Relaxed crystal structures

Ti2MoC2O2 (P63/mmc), relaxed in r2SCAN:
{"group": "P6_3/mmc", "cell": {"a": 2.998, "c": 19.788}, "sites": [["Mo", "2c", "1/3", "2/3", 0.25], ["C", "4f", "1/3", "2/3", 0.6841], ["Ti", "4e", 0, 0, 0.1185], ["O", "4f", "1/3", "2/3", 0.0719]]}

CsTi6Mo3C6O6 (P-62m), relaxed in r2SCAN:
{"group": "P-62m", "cell": {"a": 5.197, "c": 12.283}, "sites": [["Cs", "1a", 0, 0, 0], ["Mo", "3g", 0.3332, 0, 0.5], ["C", "2e", 0, 0, 0.3937], ["C", "4h", "1/3", "2/3", 0.3937], ["Ti", "6i", 0.6657, 0, 0.2913], ["O", "6i", 0.3322, 0, 0.2101]]}

CsTi12Mo3C12O6 (P-62m), relaxed in r2SCAN:
{"group": "P-62m", "cell": {"a": 5.229, "c": 17.307}, "sites": [["Cs", "1a", 0, 0, 0], ["Mo", "1b", 0, 0, 0.5], ["Mo", "2d", "1/3", "2/3", 0.5], ["C", "6i", 0.3333, 0, 0.4259], ["Ti", "6i", 0.6668, 0, 0.3528], ["C", "2e", 0, 0, 0.2797], ["C", "4h", "1/3", "2/3", 0.2796], ["Ti", "6i", 0.3343, 0, 0.2062], ["O", "6i", 0.668, 0, 0.1491]]}

CsTi18Mo3C18O6 (P-62m), relaxed in r2SCAN:
{"group": "P-62m", "cell": {"a": 5.25, "c": 22.297}, "sites": [["Cs", "1a", 0, 0, 0], ["Mo", "3g", 0.3334, 0, 0.5], ["C", "6i", 0.6667, 0, 0.4427], ["Ti", "2e", 0, 0, 0.3861], ["Ti", "4h", "1/3", "2/3", 0.3861], ["C", "6i", 0.3333, 0, 0.3299], ["Ti", "6i", 0.6668, 0, 0.2735], ["C", "2e", 0, 0, 0.2166], ["C", "4h", "1/3", "2/3", 0.2165], ["Ti", "6i", 0.3342, 0, 0.1599], ["O", "6i", 0.668, 0, 0.1158]]}

CsTi12Mo6N21 (P-31m), relaxed in r2SCAN:
{"group": "P-31m", "cell": {"a": 5.104, "c": 20.13}, "sites": [["Cs", "1b", 0, 0, 0.5], ["N", "1a", 0, 0, 0], ["N", "2c", "1/3", "2/3", 0], ["Ti", "6k", 0.3333, 0, 0.0624], ["N", "6k", 0.6667, 0, 0.1232], ["Ti", "2e", 0, 0, 0.1816], ["Ti", "4h", "1/3", "2/3", 0.1815], ["N", "6k", 0.3334, 0, 0.2462], ["Mo", "6k", 0.6667, 0, 0.3145], ["N", "6k", 0.3331, 0, 0.3704]]}

KTi4Mo2N7 (P-3m1), relaxed in r2SCAN:
{"group": "P-3m1", "cell": {"a": 2.959, "c": 19.117}, "sites": [["K", "1b", 0, 0, 0.5], ["N", "1a", 0, 0, 0], ["Ti", "2d", "1/3", "2/3", 0.0658], ["N", "2d", "1/3", "2/3", 0.8704], ["Ti", "2c", 0, 0, 0.1904], ["N", "2d", "1/3", "2/3", 0.2598], ["Mo", "2d", "1/3", "2/3", 0.6704], ["N", "2d", "1/3", "2/3", 0.3923]]}

CsTi27Mo6C30O6 (P-31m), relaxed in r2SCAN:
{"group": "P-31m", "cell": {"a": 5.252, "c": 32.471}, "sites": [["Cs", "1b", 0, 0, 0.5], ["Ti", "1a", 0, 0, 0], ["Ti", "2c", "1/3", "2/3", 0], ["C", "6k", 0.3333, 0, 0.0388], ["Mo", "6k", 0.6667, 0, 0.0788], ["C", "6k", 0.3333, 0, 0.1179], ["Ti", "2e", 0, 0, 0.157], ["Ti", "4h", "1/3", "2/3", 0.157], ["C", "6k", 0.6667, 0, 0.1954], ["Ti", "6k", 0.3332, 0, 0.2345], ["C", "2e", 0, 0, 0.2729], ["C", "4h", "1/3", "2/3", 0.2731], ["Ti", "6k", 0.6664, 0, 0.3115], ["C", "6k", 0.3335, 0, 0.3507], ["Ti", "2e", 0, 0, 0.3883], ["Ti", "4h", "1/3", "2/3", 0.3902], ["O", "6k", 0.6673, 0, 0.4199]]}

BaTi30Mo6N39 (P-31m), relaxed in r2SCAN:
{"group": "P-31m", "cell": {"a": 5.137, "c": 33.989}, "sites": [["Ba", "1b", 0, 0, 0.5], ["N", "1a", 0, 0, 0], ["N", "2c", "1/3", "2/3", 0], ["Ti", "6k", 0.3332, 0, 0.0358], ["N", "6k", 0.6667, 0, 0.0723], ["Ti", "2e", 0, 0, 0.1089], ["Ti", "4h", "1/3", "2/3", 0.1088], ["N", "6k", 0.3334, 0, 0.1447], ["Ti", "6k", 0.6666, 0, 0.1804], ["N", "2e", 0, 0, 0.2168], ["N", "4h", "1/3", "2/3", 0.2169], ["Ti", "6k", 0.3332, 0, 0.2538], ["N", "6k", 0.6667, 0, 0.2898], ["Ti", "2e", 0, 0, 0.324], ["Ti", "4h", "1/3", "2/3", 0.3238], ["N", "6k", 0.3331, 0, 0.3624], ["Mo", "6k", 0.6661, 0, 0.4022], ["N", "6k", 0.3323, 0, 0.4363]]}

Rb2Ti30Mo6N39 (P-31m), relaxed in r2SCAN:
{"group": "P-31m", "cell": {"a": 5.149, "c": 34.18}, "sites": [["Rb", "2c", "1/3", "2/3", 0], ["Ti", "2e", 0, 0, 0.1786], ["Ti", "2e", 0, 0, 0.392], ["Ti", "4h", "1/3", "2/3", 0.1785], ["Ti", "4h", "1/3", "2/3", 0.392], ["Ti", "6k", 0.3334, 0, 0.2482], ["Ti", "6k", 0.3334, 0, 0.4644], ["Ti", "6k", 0.3333, 0, 0.679], ["Mo", "6k", 0.3331, 0, 0.8992], ["N", "1b", 0, 0, 0.5], ["N", "2d", "1/3", "2/3", 0.5], ["N", "2e", 0, 0, 0.2848], ["N", "4h", "1/3", "2/3", 0.2848], ["N", "6k", 0.333, 0, 0.0669], ["N", "6k", 0.3334, 0, 0.1403], ["N", "6k", 0.3333, 0, 0.3564], ["N", "6k", 0.3333, 0, 0.5717], ["N", "6k", 0.3334, 0, 0.7876]]}

CsLi2Ti30Mo6N39 (P-3), relaxed in r2SCAN:
{"group": "P-3", "cell": {"a": 5.139, "c": 34.757}, "sites": [["Cs", "1b", 0, 0, 0.5], ["Li", "2d", "1/3", "2/3", 0.4546], ["N", "1a", 0, 0, 0], ["N", "2d", "1/3", "2/3", 0], ["Ti", "6g", 0.3333, -0.0001, 0.0349], ["N", "6g", 0.6667, 0, 0.0706], ["Ti", "2c", 0, 0, 0.1064], ["Ti", "2d", "1/3", "2/3", 0.1064], ["Ti", "2d", "1/3", "2/3", 0.8936], ["N", "6g", 0.3333, 0, 0.1414], ["Ti", "6g", 0.6667, 0.0001, 0.1761], ["N", "2c", 0, 0, 0.2119], ["N", "2d", "1/3", "2/3", 0.2119], ["N", "2d", "1/3", "2/3", 0.7881], ["Ti", "6g", 0.3333, -0.0001, 0.248], ["N", "6g", 0.6668, 0.0001, 0.2832], ["Ti", "2c", 0, 0, 0.3164], ["Ti", "2d", "1/3", "2/3", 0.3164], ["Ti", "2d", "1/3", "2/3", 0.6837], ["N", "6g", 0.3334, -0.0012, 0.3545], ["Mo", "6g", 0.6691, 0.0027, 0.3928], ["N", "6g", 0.3346, -0.0032, 0.4274]]}

CsNa2Ti30Mo6N39 (P-3), relaxed in r2SCAN:
{"group": "P-3", "cell": {"a": 5.15, "c": 34.238}, "sites": [["Cs", "1b", 0, 0, 0.5], ["Na", "2d", "1/3", "2/3", 0.478], ["N", "1a", 0, 0, 0], ["N", "2d", "1/3", "2/3", 0], ["Ti", "6g", 0.3333, 0, 0.0354], ["N", "6g", 0.6667, 0, 0.0716], ["Ti", "2c", 0, 0, 0.1079], ["Ti", "2d", "1/3", "2/3", 0.1079], ["Ti", "2d", "1/3", "2/3", 0.8922], ["N", "6g", 0.3333, 0, 0.1434], ["Ti", "6g", 0.6667, 0, 0.1786], ["N", "2c", 0, 0, 0.2148], ["N", "2d", "1/3", "2/3", 0.2148], ["N", "2d", "1/3", "2/3", 0.7852], ["Ti", "6g", 0.3333, -0.0001, 0.2514], ["N", "6g", 0.6668, 0, 0.2871], ["Ti", "2c", 0, 0, 0.3208], ["Ti", "2d", "1/3", "2/3", 0.3207], ["Ti", "2d", "1/3", "2/3", 0.6793], ["N", "6g", 0.3335, -0.0005, 0.3594], ["Mo", "6g", 0.6675, 0.0013, 0.3983], ["N", "6g", 0.3385, 0.0019, 0.4332]]}

BaTi30Mo6N39 (P-31m), relaxed in PBEsol:
{"group": "P-31m", "cell": {"a": 5.104, "c": 33.716}, "sites": [["Ba", "1b", 0, 0, 0.5], ["N", "1a", 0, 0, 0], ["N", "2c", "1/3", "2/3", 0], ["Ti", "6k", 0.3333, 0, 0.0358], ["N", "6k", 0.6667, 0, 0.0724], ["Ti", "2e", 0, 0, 0.109], ["Ti", "4h", "1/3", "2/3", 0.109], ["N", "6k", 0.3334, 0, 0.1449], ["Ti", "6k", 0.6666, 0, 0.1806], ["N", "2e", 0, 0, 0.2171], ["N", "4h", "1/3", "2/3", 0.2172], ["Ti", "6k", 0.3332, 0, 0.2541], ["N", "6k", 0.6667, 0, 0.2902], ["Ti", "2e", 0, 0, 0.3244], ["Ti", "4h", "1/3", "2/3", 0.3242], ["N", "6k", 0.3332, 0, 0.3632], ["Mo", "6k", 0.6662, 0, 0.4026], ["N", "6k", 0.332, 0, 0.437]]}

BaTi30Mo6N39 (Cm), relaxed in r2SCAN:
{"group": "Cm", "cell": {"a": 5.139, "b": 8.897, "c": 34.051, "beta": 92.88}, "sites": [["Ba", "2a", 0.1663, 0, 0.4988], ["N", "2a", 0, 0, 0], ["N", "4b", 0, 0.3333, 0], ["Ti", "2a", 0.345, 0, 0.0358], ["Ti", "4b", 0.3451, 0.3333, 0.0358], ["N", "2a", 0.6907, 0, 0.0722], ["N", "4b", 0.6907, 0.3333, 0.0722], ["Ti", "2a", 0.0362, 0, 0.1087], ["Ti", "4b", 0.0361, 0.3334, 0.1087], ["N", "2a", 0.3815, 0, 0.1446], ["N", "4b", 0.3814, 0.3333, 0.1446], ["Ti", "2a", 0.7266, 0, 0.1802], ["Ti", "4b", 0.7268, 0.3333, 0.1802], ["N", "2a", 0.0721, 0, 0.2166], ["N", "4b", 0.0721, 0.3333, 0.2166], ["Ti", "2a", 0.4175, 0, 0.2534], ["Ti", "4b", 0.4178, 0.3334, 0.2534], ["N", "2a", 0.7631, 0, 0.2895], ["N", "4b", 0.763, 0.3334, 0.2895], ["Ti", "2a", 0.1077, 0, 0.3237], ["Ti", "4b", 0.1076, 0.3334, 0.3234], ["N", "2a", 0.4537, 0, 0.3621], ["N", "4b", 0.454, 0.3334, 0.3621], ["Mo", "2a", 0.7998, 0, 0.4017], ["Mo", "4b", 0.8007, 0.333, 0.4017], ["N", "2a", 0.4775, 0, 0.4359], ["N", "4b", 0.479, 0.3339, 0.436], ["Ti", "2a", 0.655, 0, 0.9642], ["Ti", "4b", 0.6549, 0.3334, 0.9642], ["N", "2a", 0.3093, 0, 0.9278], ["N", "4b", 0.3093, 0.3333, 0.9278], ["Ti", "2a", 0.9639, 0, 0.8913], ["Ti", "4b", 0.9639, 0.3333, 0.8913], ["N", "2a", 0.6185, 0, 0.8554], ["N", "4b", 0.6186, 0.3333, 0.8554], ["Ti", "2a", 0.2734, 0, 0.8198], ["Ti", "4b", 0.2733, 0.3333, 0.8198], ["N", "2a", 0.928, 0, 0.7834], ["N", "4b", 0.9279, 0.3334, 0.7834], ["Ti", "2a", 0.5822, 0, 0.7466], ["Ti", "4b", 0.5824, 0.3334, 0.7466], ["N", "2a", 0.237, 0, 0.7105], ["N", "4b", 0.237, 0.3333, 0.7105], ["Ti", "2a", 0.8918, 0, 0.6764], ["Ti", "4b", 0.8926, 0.333, 0.6764], ["N", "2a", 0.5486, 0, 0.638], ["N", "4b", 0.5449, 0.3321, 0.638], ["Mo", "2a", 0.2, 0, 0.5994], ["Mo", "4b", 0.1995, 0.3333, 0.5977], ["N", "2a", 0.5193, 0, 0.5641], ["N", "4b", 0.5227, 0.3344, 0.5641]]}
